Relaxed crystal structures

CdMnO2 (P4/mmm), relaxed in r2SCAN+U:
{"group": "P4/mmm", "cell": {"a": 3.251, "c": 4.601}, "sites": [["Mn", "1a", 0, 0, 0], ["Cd", "1d", 0.5, 0.5, 0.5], ["O", "1c", 0.5, 0.5, 0], ["O", "1b", 0, 0, 0.5]]}

CdMnO2 (C2/m), relaxed in r2SCAN+U:
{"group": "C2/m", "cell": {"a": 10.745, "b": 3.237, "c": 5.638, "beta": 99.99}, "sites": [["Mn", "4i", 0.8763, 0, 0.1236], ["Cd", "4i", 0.6274, 0, 0.3736], ["O", "2c", 0, 0, 0.5], ["O", "2b", 0, 0.5, 0], ["O", "4i", 0.7437, 0, 0.7684]]}
